Relaxed structures from a DFT study of one Ne atom on free-standing pristine monolayer 1T-PtSe2

They can include metastable forms, forms that only their symmetry keeps from distorting, and reference structures, such as a clean host or a free molecule. Many lattices were held, and may come from another functional. Learned potentials proposed many of the starting structures, and made any amorphous part.

A sheet (1 Ne, 16 Pt and 32 Se atoms), relaxed in r2SCAN+rVV10:
49
Lattice="14.7537 0 0 -7.3768 12.7771 0 0 0 17" pbc="T T F"
Se 0.921 2.663 5.66
Se 4.612 2.664 5.658
Se 8.298 2.664 5.66
Se 11.988 2.664 5.662
Se -0.923 5.858 5.66
Se 2.765 5.857 5.658
Se 6.454 5.86 5.66
Se 10.143 5.858 5.661
Se -2.767 9.052 5.658
Se 0.921 9.053 5.657
Se 4.611 9.053 5.659
Se 8.299 9.053 5.66
Se -4.612 12.247 5.658
Se -0.923 12.247 5.658
Se 2.766 12.248 5.659
Se 6.454 12.247 5.661
Pt -0.922 1.599 6.99
Pt 2.767 1.599 6.986
Pt 6.454 1.599 6.987
Pt 10.143 1.6 6.988
Pt -2.767 4.794 6.989
Pt 0.921 4.793 6.987
Pt 4.61 4.794 6.986
Pt 8.298 4.794 6.988
Pt -4.61 7.988 6.988
Pt -0.922 7.988 6.987
Pt 2.766 7.987 6.985
Pt 6.455 7.989 6.988
Pt -6.455 11.183 6.988
Pt -2.767 11.182 6.986
Pt 0.921 11.182 6.985
Pt 4.609 11.182 6.988
Se 0.925 0.535 8.315
Se 4.61 0.534 8.314
Se 8.298 0.534 8.314
Se 11.985 0.534 8.316
Se -0.922 3.729 8.318
Se 2.766 3.729 8.314
Se 6.453 3.729 8.314
Se 10.142 3.729 8.316
Se -2.766 6.924 8.316
Se 0.922 6.923 8.314
Se 4.609 6.924 8.314
Se 8.299 6.923 8.316
Se -4.61 10.117 8.315
Se -0.923 10.118 8.314
Se 2.764 10.116 8.313
Se 6.454 10.119 8.317
Ne 13.902 0.113 11.343

A sheet (1 Ne, 16 Pt and 32 Se atoms), relaxed in r2SCAN+rVV10:
49
Lattice="14.7537 0 0 -7.3768 12.7771 0 0 0 17" pbc="T T F"
Se 0.924 2.661 5.76
Se 4.614 2.662 5.758
Se 8.302 2.661 5.759
Se 11.991 2.661 5.76
Se -0.92 5.856 5.759
Se 2.769 5.856 5.759
Se 6.457 5.856 5.76
Se 10.145 5.855 5.759
Se -2.763 9.049 5.759
Se 4.613 9.049 5.76
Se 8.301 9.049 5.759
Se 0.925 9.05 5.759
Se -4.608 12.245 5.758
Se -0.92 12.244 5.758
Se 2.768 12.245 5.759
Se 6.456 12.245 5.759
Pt -0.919 1.596 7.089
Pt 2.77 1.597 7.086
Pt 6.457 1.596 7.086
Pt 10.146 1.597 7.087
Pt -2.764 4.791 7.086
Pt 0.924 4.791 7.087
Pt 4.613 4.791 7.087
Pt 8.301 4.791 7.087
Pt -4.608 7.985 7.086
Pt -0.919 7.985 7.087
Pt 2.769 7.985 7.087
Pt 6.458 7.985 7.088
Pt -6.452 11.18 7.085
Pt -2.764 11.179 7.086
Pt 0.924 11.18 7.087
Pt 4.613 11.179 7.087
Se 0.927 0.531 8.414
Se 4.613 0.531 8.414
Se 8.301 0.532 8.415
Se 11.989 0.531 8.416
Se -0.92 3.728 8.415
Se 2.768 3.726 8.415
Se 6.457 3.726 8.415
Se 10.146 3.727 8.415
Se -2.764 6.92 8.414
Se 0.925 6.92 8.415
Se 4.613 6.92 8.415
Se 8.302 6.92 8.415
Se -4.609 10.115 8.413
Se -0.92 10.115 8.414
Se 2.768 10.115 8.415
Se 6.458 10.116 8.415
Ne -0.919 1.649 11.242

A sheet (1 Ne, 16 Pt and 32 Se atoms), relaxed in r2SCAN+rVV10:
49
Lattice="14.7537 0 0 -7.3768 12.7771 0 0 0 17" pbc="T T F"
Ne 0.905 0.533 5.76
Se 0.923 2.665 8.582
Se 4.612 2.663 8.582
Se 8.299 2.662 8.582
Se 11.988 2.663 8.582
Se -0.922 5.858 8.583
Se 2.766 5.857 8.583
Se 6.454 5.858 8.582
Se 10.143 5.857 8.582
Se -2.765 9.051 8.582
Se 0.923 9.052 8.584
Se 4.611 9.051 8.584
Se 8.3 9.051 8.582
Se -4.609 12.245 8.582
Se -0.922 12.245 8.583
Se 2.766 12.246 8.584
Se 6.452 12.244 8.583
Pt -0.922 1.598 9.909
Pt 2.767 1.598 9.909
Pt 6.455 1.598 9.91
Pt 10.144 1.598 9.91
Pt -2.766 4.793 9.91
Pt 0.922 4.793 9.911
Pt 4.611 4.793 9.91
Pt 8.299 4.792 9.909
Pt -4.61 7.986 9.91
Pt -0.921 7.987 9.911
Pt 2.767 7.986 9.912
Pt 6.456 7.987 9.91
Pt -6.455 11.181 9.909
Pt -2.766 11.18 9.911
Pt 0.922 11.181 9.912
Pt 4.61 11.18 9.912
Se 0.923 0.533 11.236
Se 4.611 0.533 11.237
Se 8.299 0.534 11.239
Se 11.988 0.534 11.238
Se -0.922 3.727 11.238
Se 2.767 3.727 11.238
Se 6.455 3.728 11.238
Se 10.143 3.728 11.237
Se -2.766 6.922 11.238
Se 0.923 6.922 11.239
Se 4.612 6.922 11.239
Se 8.3 6.921 11.237
Se -4.611 10.116 11.237
Se -0.922 10.116 11.239
Se 2.766 10.115 11.24
Se 6.456 10.116 11.238
